Relaxed surfaces of Ag3Au2 (P-1)

Miller indices refer to the conventional cell with roughly a = 5.0 Å, b = 5.8 Å, c = 6.5 Å, alpha = 76.3°, beta = 75.1°, gamma = 74.7°. A slab's termination, or an adsorbate's site, needn't be the most stable one. Unless it was free, the lattice is the bulk crystal's, which may come from another functional.

A (122) slab (30 Ag and 20 Au atoms), relaxed in r2SCAN:
50
Lattice="7.6843 0 0 3.2359 9.509 0 0 0 23.9138" pbc="T T F"
Au 3.241 0.727 7.228
Ag 8.189 1.659 7.203
Au 5.45 2.606 7.238
Ag 2.693 3.555 7.192
Au 7.617 4.506 7.219
Ag 4.88 5.443 7.224
Au 9.795 6.404 7.233
Ag 7.068 7.357 7.207
Ag 4.309 8.306 7.204
Ag 9.233 9.255 7.203
Ag 1.61 0.387 9.578
Au 6.559 1.318 9.602
Ag 3.793 2.305 9.588
Ag 8.741 3.237 9.592
Ag 5.981 4.183 9.6
Au 3.227 5.152 9.603
Ag 8.157 6.089 9.602
Au 5.427 7.041 9.596
Ag 10.352 8 9.576
Au 7.592 8.934 9.605
Au 7.633 0.089 11.949
Au 2.146 1.979 11.948
Ag 4.882 1.026 11.956
Ag 7.07 2.929 11.957
Au 4.311 3.878 11.966
Ag 9.259 4.832 11.958
Au 6.508 5.768 11.965
Ag 3.754 6.743 11.954
Ag 8.688 7.683 11.957
Ag 5.938 8.623 11.96
Au 3.23 0.705 14.31
Ag 8.16 1.674 14.314
Ag 5.4 2.62 14.322
Ag 2.664 3.552 14.326
Au 7.582 4.539 14.311
Ag 4.847 5.47 14.336
Au 9.785 6.432 14.309
Ag 7.025 7.366 14.338
Au 4.266 8.325 14.318
Ag 9.22 9.277 14.312
Ag 1.577 0.414 16.69
Au 6.524 1.352 16.694
Ag 3.764 2.302 16.722
Au 8.691 3.251 16.676
Ag 5.952 4.198 16.711
Au 3.216 5.13 16.685
Ag 8.143 6.112 16.71
Ag 5.384 7.06 16.709
Ag 10.308 8.009 16.707
Au 7.582 8.963 16.681

A (02-1) slab (30 Ag and 20 Au atoms), relaxed in r2SCAN:
50
Lattice="5.0445 0 0 -0.0175 14.5101 0 0 0 23.8982" pbc="T T F"
Ag 2.525 1.463 7.214
Au 0.02 2.926 7.234
Ag 2.537 4.364 7.183
Au 0.018 5.815 7.224
Ag 2.531 7.254 7.189
Au 0.013 8.69 7.228
Ag 2.523 10.147 7.185
Au 0.013 11.586 7.213
Ag 2.515 13.039 7.208
Ag -0.006 14.508 7.199
Ag 0.848 1.44 9.57
Au 3.374 2.897 9.59
Ag 0.868 4.356 9.584
Ag 3.37 5.805 9.578
Ag 0.857 7.255 9.585
Au 3.365 8.716 9.6
Ag 0.863 10.161 9.586
Au 3.371 11.615 9.602
Ag 0.839 13.065 9.572
Au 3.348 14.499 9.576
Au 1.713 0.012 11.947
Ag 4.236 4.356 11.949
Au 1.703 5.799 11.943
Ag 4.229 7.251 11.945
Ag 1.705 11.611 11.949
Ag 4.219 13.063 11.948
Ag 4.244 1.46 11.953
Au 1.724 2.912 11.955
Au 1.715 8.7 11.951
Ag 4.236 10.159 11.95
Ag 2.571 1.456 14.314
Ag 0.058 2.906 14.32
Ag 2.56 4.355 14.315
Au 0.053 5.814 14.308
Ag 2.58 7.271 14.329
Au 0.062 8.722 14.322
Ag 2.572 10.157 14.326
Au 0.039 11.607 14.296
Ag 2.547 13.06 14.312
Au 0.045 14.506 14.298
Au 3.415 0.021 16.67
Ag 0.897 1.458 16.709
Au 3.409 2.897 16.674
Ag 0.891 4.348 16.716
Au 3.408 5.785 16.664
Ag 0.903 7.248 16.685
Ag 3.416 8.713 16.699
Ag 0.895 10.182 16.69
Au 3.398 11.636 16.685
Ag 0.887 13.074 16.713

A (201) slab (30 Ag and 20 Au atoms), relaxed in r2SCAN:
50
Lattice="5.8192 0 0 1.4156 12.5779 0 0 0 23.9052" pbc="T T F"
Au 2.973 1.669 7.236
Ag 5.861 1.67 7.22
Ag 1.498 4.176 7.192
Au 4.404 4.187 7.231
Ag 2.936 6.693 7.192
Au 1.485 9.191 7.225
Ag 4.394 9.196 7.205
Ag 2.927 11.725 7.215
Ag 5.833 11.725 7.218
Au 5.859 6.665 7.251
Au 1.5 2.492 9.592
Ag 4.417 2.497 9.596
Ag 2.945 5.016 9.589
Ag 5.867 5.007 9.59
Ag 1.495 7.521 9.594
Au 4.392 7.536 9.603
Ag 2.943 10.045 9.574
Au 5.838 10.064 9.597
Au 1.475 12.546 9.606
Ag 4.377 12.559 9.588
Au 5.879 3.341 11.948
Au 2.956 8.354 11.946
Ag 5.863 8.362 11.946
Ag 1.526 0.808 11.959
Au 4.433 0.816 11.96
Ag 2.973 3.329 11.95
Au 1.51 5.829 11.957
Ag 4.416 5.841 11.955
Ag 1.493 10.874 11.953
Ag 4.402 10.874 11.953
Au 2.997 1.634 14.302
Ag 5.893 1.649 14.311
Ag 1.522 4.163 14.315
Ag 4.444 4.154 14.316
Ag 2.972 6.673 14.31
Au 5.889 6.678 14.313
Au 1.51 9.202 14.299
Ag 4.427 9.189 14.318
Au 2.967 11.684 14.309
Ag 5.862 11.703 14.332
Au 1.53 2.505 16.654
Ag 4.452 2.477 16.713
Au 2.985 4.983 16.675
Ag 5.891 4.994 16.714
Ag 1.528 7.5 16.685
Au 4.416 7.501 16.67
Ag 2.972 10.023 16.687
Ag 5.877 10.023 16.69
Au 1.5 12.557 16.68
Ag 4.41 12.552 16.7

A (10-2) slab (30 Ag and 20 Au atoms), relaxed in r2SCAN:
50
Lattice="5.8192 0 0 -1.3782 12.5646 0 0 0 23.9279" pbc="T T F"
Au 1.455 0.846 7.237
Ag 4.363 0.834 7.211
Au 0.02 3.33 7.246
Ag 2.927 3.349 7.21
Ag 1.479 5.84 7.213
Au 4.412 5.858 7.224
Ag 0.046 8.369 7.232
Ag 2.957 8.367 7.227
Ag 4.428 10.896 7.208
Au 1.525 10.908 7.256
Ag 2.915 0.002 9.606
Ag 1.471 2.515 9.602
Au 4.372 2.513 9.622
Ag 0.033 5.025 9.608
Au 2.934 5.03 9.608
Au 1.506 7.521 9.609
Ag 4.408 7.537 9.59
Au 0.057 10.04 9.597
Ag 2.979 10.04 9.584
Ag 4.433 12.558 9.606
Ag 0.026 1.676 11.957
Au 2.933 1.673 11.959
Ag 1.493 4.193 11.964
Ag 4.403 4.193 11.964
Au 0.053 6.713 11.969
Ag 2.961 6.711 11.97
Ag 1.525 9.223 11.97
Au 4.429 9.232 11.962
Ag 0.084 11.728 11.958
Au 2.999 11.719 11.966
Ag 4.398 0.849 14.338
Au 1.481 0.865 14.318
Au 0.053 3.356 14.32
Ag 2.953 3.361 14.32
Ag 1.515 5.871 14.326
Au 4.434 5.873 14.306
Ag 0.072 8.384 14.322
Ag 2.994 8.393 14.322
Au 1.551 10.911 14.331
Ag 4.449 10.911 14.344
Ag 0.029 0.019 16.701
Ag 2.94 0.017 16.696
Ag 1.507 2.546 16.715
Au 4.393 2.528 16.704
Ag 0.059 5.038 16.718
Au 2.966 5.056 16.682
Au 1.532 7.54 16.691
Ag 4.442 7.553 16.717
Au 0.083 10.043 16.672
Ag 3 10.054 16.72
